Relaxed structures: Fm-3m Au(111) on Pnma ThS2(001)

9 cells of Au(111) on 2 of ThS2(001), with [1-10] along [1-10]; the film is strained by −1.7% and −3.8% in the plane and +3.7% along its normal. The learned potential PET-MAD placed the film on the substrate, for up to three pairs of terminations. DFT then relaxed up to 6 Å on each side of the interface, with the rest of the substrate held and the rest of the film rigid, and the same atoms of each slab alone.

The interface (Au45S48Th24), relaxed in r2SCAN+rVV10:
117
Lattice="4.2853 7.2693 0 -4.2853 7.2693 0 0 0 50.4" pbc="T T F"
S 1.069 3.367 6.837
S 1.069 10.636 6.837
S -1.075 6.24 7.559
S 3.211 6.24 7.559
Th -1.076 1.849 7.685
Th -1.076 9.118 7.685
S -3.215 8.184 9.144
S 1.07 8.184 9.144
Th 1.063 5.428 9.238
Th 1.063 12.698 9.238
S -1.074 3.477 9.888
S -1.074 10.746 9.888
S -1.072 7.063 11.323
S 3.213 7.063 11.323
Th -3.214 9.051 11.77
Th 1.071 9.051 11.77
S 1.071 4.651 12.101
S 1.071 11.92 12.101
S -1.071 2.619 13.309
S -1.071 9.888 13.309
Th -1.071 5.446 13.727
Th -1.071 12.715 13.727
S -3.214 7.479 14.133
S 1.071 7.479 14.133
S 1.071 3.844 15.589
S 1.071 11.113 15.589
Th -1.071 9.081 15.995
Th 3.214 9.081 15.995
S -1.071 6.253 16.413
S 3.214 6.253 16.413
S -3.214 8.285 17.621
S 1.071 8.285 17.621
Th -3.214 5.458 18.039
Th 1.071 5.458 18.039
S -1.071 3.425 18.445
S -1.071 10.695 18.445
S -1.071 7.06 19.902
S 3.214 7.06 19.902
Th 1.071 1.823 20.308
Th 1.071 9.092 20.308
S 1.071 4.651 20.725
S 1.071 11.92 20.725
S -1.071 2.619 21.933
S -1.071 9.888 21.933
Th -1.071 5.446 22.351
Th -1.071 12.715 22.351
S -3.214 7.479 22.757
S 1.071 7.479 22.757
S 1.071 3.844 24.214
S 1.071 11.113 24.214
Th -1.071 9.081 24.62
Th 3.214 9.081 24.62
S -1.071 6.253 25.038
S 3.214 6.253 25.038
S -3.214 8.285 26.245
S 1.071 8.285 26.245
Th 1.073 5.446 26.629
Th 1.071 12.716 26.628
S -1.072 3.412 27.06
S -1.072 10.688 27.066
S 3.213 7.045 28.455
S -1.074 7.061 28.491
Th -3.214 9.082 28.99
Th 1.068 9.083 28.988
S 1.047 4.569 29.287
S 1.093 11.84 29.285
S -1.07 9.839 30.714
S -1.075 2.593 30.751
Th -1.075 5.437 30.846
Th -1.071 12.67 30.782
S -3.252 7.22 31.224
S 1.105 7.216 31.216
Au -1.123 2.555 33.431
Au -3.954 7.402 33.634
Au 1.706 7.406 33.638
Au 0.283 9.833 33.629
Au -2.554 4.934 33.659
Au 0.305 4.94 33.675
Au -2.537 9.834 33.652
Au -1.124 7.374 33.757
Au -1.126 12.24 33.772
Au 3.164 8.275 35.962
Au 0.296 3.41 36.129
Au -2.561 8.287 36.133
Au 0.318 8.287 36.126
Au 1.745 10.677 36.119
Au -1.123 5.844 36.167
Au 1.727 5.865 36.158
Au -1.12 10.694 36.186
Au 0.316 13.133 36.154
Au 0.309 1.913 38.567
Au -1.119 4.337 38.567
Au 1.738 4.337 38.567
Au -2.548 6.76 38.567
Au 0.309 6.76 38.567
Au 3.166 6.76 38.567
Au -1.119 9.183 38.567
Au 1.738 9.183 38.567
Au 0.309 11.606 38.567
Au -1.118 2.717 41.036
Au -2.546 5.141 41.036
Au 0.311 5.141 41.036
Au -3.975 7.564 41.036
Au -1.118 7.564 41.036
Au 1.739 7.564 41.036
Au -2.546 9.987 41.036
Au 0.311 9.987 41.036
Au -1.118 12.41 41.036
Au 0.312 3.526 43.569
Au -1.116 5.949 43.569
Au 1.741 5.949 43.569
Au -2.545 8.372 43.569
Au 0.312 8.372 43.569
Au 3.169 8.372 43.569
Au -1.116 10.795 43.569
Au 1.741 10.795 43.569
Au 0.312 13.218 43.569

The strained slab of Fm-3m Au(111) alone (Au45), relaxed in r2SCAN+rVV10:
45
Lattice="4.2853 7.2693 0 -4.2853 7.2693 0 0 0 23.04" pbc="T T F"
Au -1.108 2.488 6.592
Au -2.537 4.911 6.592
Au 0.32 4.911 6.592
Au -3.965 7.334 6.592
Au -1.108 7.334 6.592
Au 1.749 7.334 6.592
Au -2.536 9.757 6.592
Au 0.321 9.757 6.592
Au -1.108 12.18 6.592
Au 0.316 3.31 9.073
Au -1.113 5.733 9.073
Au 1.744 5.733 9.074
Au -2.541 8.156 9.074
Au 0.316 8.156 9.073
Au 3.172 8.156 9.073
Au -1.113 10.579 9.074
Au 1.744 10.579 9.074
Au 0.316 13.002 9.073
Au 0.314 1.745 11.524
Au -1.114 4.168 11.524
Au 1.743 4.168 11.524
Au -2.543 6.591 11.524
Au 0.314 6.591 11.524
Au 3.171 6.591 11.524
Au -1.114 9.014 11.524
Au 1.743 9.014 11.524
Au 0.314 11.437 11.524
Au -1.113 2.549 13.993
Au -2.541 4.972 13.993
Au 0.316 4.972 13.993
Au -3.97 7.395 13.993
Au -1.113 7.395 13.993
Au 1.744 7.395 13.993
Au -2.541 9.818 13.993
Au 0.316 9.818 13.993
Au -1.113 12.241 13.993
Au 0.317 3.358 16.526
Au -1.111 5.781 16.526
Au 1.746 5.781 16.526
Au -2.539 8.204 16.526
Au 0.317 8.204 16.526
Au 3.174 8.204 16.526
Au -1.111 10.627 16.526
Au 1.746 10.627 16.526
Au 0.317 13.05 16.526
